Relaxed crystal structures

BaHSCl (C2/m), relaxed in vdW-DF-cx:
{"group": "C2/m", "cell": {"a": 10.457, "b": 4.986, "c": 8.604, "beta": 104.63}, "sites": [["Ba", "4i", 0.2004, 0, 0.2294], ["H", "4i", 0.499, 0, 0.622], ["S", "4i", 0.3661, 0, 0.5978], ["Cl", "4i", 0.1224, 0, 0.8574]]}

BaS (Fm-3m), relaxed in vdW-DF-cx:
{"group": "Fm-3m", "cell": {"a": 6.343}, "sites": [["Ba", "4a", 0, 0, 0], ["S", "4b", 0.5, 0.5, 0.5]]}

Li2BaGeS4 (I-42m), relaxed in vdW-DF-cx:
{"group": "I-42m", "cell": {"a": 6.649, "c": 7.977}, "sites": [["Ba", "2a", 0, 0, 0], ["Ge", "2b", 0, 0, 0.5], ["Li", "4d", 0, 0.5, 0.25], ["S", "8i", 0.1938, 0.1938, 0.3389]]}

Ba2AsBr (R-3m), relaxed in vdW-DF-cx:
{"group": "R-3m", "cell": {"a": 4.72, "c": 23.228}, "sites": [["As", "3a", 0, 0, 0], ["Br", "3b", 0, 0, 0.5], ["Ba", "6c", 0, 0, 0.2599]]}

Na2BaTeCl2 (P-3m1), relaxed in vdW-DF-cx:
{"group": "P-3m1", "cell": {"a": 5.33, "c": 6.955}, "sites": [["Ba", "1a", 0, 0, 0], ["Te", "1b", 0, 0, 0.5], ["Cl", "2d", "1/3", "2/3", 0.1005], ["Na", "2d", "1/3", "2/3", 0.6394]]}

Na2BaTeCl2 (P-3m1), relaxed in vdW-DF-cx:
{"group": "P-3m1", "cell": {"a": 5.388, "c": 7.575}, "sites": [["Ba", "1a", 0, 0, 0], ["Te", "1b", 0, 0, 0.5], ["Cl", "2d", "1/3", "2/3", 0.0832], ["Na", "2d", "1/3", "2/3", 0.4264]]}

NaBaTeCl (P4/nmm), relaxed in vdW-DF-cx:
{"group": "P4/nmm", "origin": 2, "cell": {"a": 4.838, "c": 10.834}, "sites": [["Cl", "2a", 0.75, 0.25, 0], ["Na", "2b", 0.75, 0.25, 0.5], ["Ba", "2c", 0.25, 0.25, 0.1727], ["Te", "2c", 0.25, 0.25, 0.6828]]}

KBaSCl (R3m), relaxed in vdW-DF-cx:
{"group": "R3m", "cell": {"a": 4.541, "c": 43.475}, "sites": [["S", "3a", 0, 0, 0], ["Ba", "3a", 0, 0, 0.3678], ["S", "3a", 0, 0, 0.7507], ["Ba", "3a", 0, 0, 0.1185], ["Cl", "3a", 0, 0, 0.4959], ["K", "3a", 0, 0, 0.8757], ["Cl", "3a", 0, 0, 0.244], ["K", "3a", 0, 0, 0.6242]]}

KBaSeCl (R3m), relaxed in vdW-DF-cx:
{"group": "R3m", "cell": {"a": 4.661, "c": 43.752}, "sites": [["Se", "3a", 0, 0, 0], ["Ba", "3a", 0, 0, 0.3701], ["Se", "3a", 0, 0, 0.7536], ["Ba", "3a", 0, 0, 0.1239], ["Cl", "3a", 0, 0, 0.499], ["K", "3a", 0, 0, 0.8782], ["Cl", "3a", 0, 0, 0.2439], ["K", "3a", 0, 0, 0.6236]]}

KBa2Se2Cl (P3m1), relaxed in vdW-DF-cx:
{"group": "P3m1", "cell": {"a": 4.67, "c": 11.111}, "sites": [["Se", "1a", 0, 0, 0], ["Ba", "1b", "1/3", "2/3", 0.1495], ["Se", "1c", "2/3", "1/3", 0.3409], ["Ba", "1a", 0, 0, 0.4911], ["Cl", "1b", "1/3", "2/3", 0.647], ["K", "1c", "2/3", "1/3", 0.8391]]}

KBa3S3Cl (R3m), relaxed in vdW-DF-cx:
{"group": "R3m", "cell": {"a": 4.533, "c": 43.817}, "sites": [["S", "3a", 0, 0, 0], ["Ba", "3a", 0, 0, 0.3699], ["S", "3a", 0, 0, 0.7499], ["Ba", "3a", 0, 0, 0.1196], ["S", "3a", 0, 0, 0.4995], ["Ba", "3a", 0, 0, 0.8695], ["Cl", "3a", 0, 0, 0.2434], ["K", "3a", 0, 0, 0.6281]]}

KBaTeBr (R3m), relaxed in r2SCAN:
{"group": "R3m", "cell": {"a": 4.985, "c": 46.148}, "sites": [["Te", "3a", 0, 0, 0], ["Ba", "3a", 0, 0, 0.3719], ["Te", "3a", 0, 0, 0.7559], ["Ba", "3a", 0, 0, 0.128], ["Br", "3a", 0, 0, 0.5024], ["K", "3a", 0, 0, 0.8809], ["Br", "3a", 0, 0, 0.2448], ["K", "3a", 0, 0, 0.6241]]}

NaBa3S3Cl (R3m), relaxed in r2SCAN:
{"group": "R3m", "cell": {"a": 4.548, "c": 44.2}, "sites": [["S", "3a", 0, 0, 0], ["Ba", "3a", 0, 0, 0.7053], ["S", "3a", 0, 0, 0.4174], ["Ba", "3a", 0, 0, 0.1226], ["S", "3a", 0, 0, 0.8346], ["Ba", "3a", 0, 0, 0.5401], ["Cl", "3a", 0, 0, 0.2448], ["Na", "3a", 0, 0, 0.3074]]}

RbBaTeCl (R3m), relaxed in r2SCAN:
{"group": "R3m", "cell": {"a": 4.987, "c": 45.993}, "sites": [["Te", "3a", 0, 0, 0], ["Ba", "3a", 0, 0, 0.372], ["Te", "3a", 0, 0, 0.7562], ["Ba", "3a", 0, 0, 0.1284], ["Cl", "3a", 0, 0, 0.4984], ["Rb", "3a", 0, 0, 0.8765], ["Cl", "3a", 0, 0, 0.24], ["Rb", "3a", 0, 0, 0.6195]]}

KBaTeBr (R3m), relaxed in vdW-DF-cx:
{"group": "R3m", "cell": {"a": 4.929, "c": 45.765}, "sites": [["Te", "3a", 0, 0, 0], ["Ba", "3a", 0, 0, 0.3718], ["Te", "3a", 0, 0, 0.7547], ["Ba", "3a", 0, 0, 0.1268], ["Br", "3a", 0, 0, 0.5009], ["K", "3a", 0, 0, 0.8794], ["Br", "3a", 0, 0, 0.2445], ["K", "3a", 0, 0, 0.6236]]}

KBaTeBr (P3m1), relaxed in vdW-DF-cx:
{"group": "P3m1", "cell": {"a": 4.841, "c": 16.047}, "sites": [["Te", "1a", 0, 0, 0], ["Ba", "1b", "1/3", "2/3", 0.1154], ["Te", "1c", "2/3", "1/3", 0.2596], ["Ba", "1a", 0, 0, 0.373], ["Br", "1b", "1/3", "2/3", 0.4969], ["K", "1a", 0, 0, 0.6385], ["Br", "1c", "2/3", "1/3", 0.7347], ["K", "1b", "1/3", "2/3", 0.8682]]}

Ba3AgS3Cl (R3m), relaxed in r2SCAN:
{"group": "R3m", "cell": {"a": 4.504, "c": 42.843}, "sites": [["S", "3a", 0, 0, 0], ["Ba", "3a", 0, 0, 0.7086], ["S", "3a", 0, 0, 0.4209], ["Ba", "3a", 0, 0, 0.1292], ["S", "3a", 0, 0, 0.8414], ["Ba", "3a", 0, 0, 0.55], ["Cl", "3a", 0, 0, 0.2545], ["Ag", "3a", 0, 0, 0.3198]]}

NaBa3S3Br (R3m), relaxed in vdW-DF-cx:
{"group": "R3m", "cell": {"a": 4.509, "c": 45.17}, "sites": [["S", "3a", 0, 0, 0], ["Ba", "3a", 0, 0, 0.7037], ["S", "3a", 0, 0, 0.4143], ["Ba", "3a", 0, 0, 0.1178], ["S", "3a", 0, 0, 0.8284], ["Ba", "3a", 0, 0, 0.5322], ["Br", "3a", 0, 0, 0.2413], ["Na", "3a", 0, 0, 0.3068]]}

NaBa3S3Br (R3m), relaxed in r2SCAN:
{"group": "R3m", "cell": {"a": 4.545, "c": 43.528}, "sites": [["Na", "3a", 0, 0, 0], ["Ba", "3a", 0, 0, 0.2374], ["Ba", "3a", 0, 0, 0.4852], ["Ba", "3a", 0, 0, 0.7331], ["S", "3a", 0, 0, 0.1135], ["S", "3a", 0, 0, 0.3613], ["S", "3a", 0, 0, 0.8656], ["Br", "3a", 0, 0, 0.6161]]}
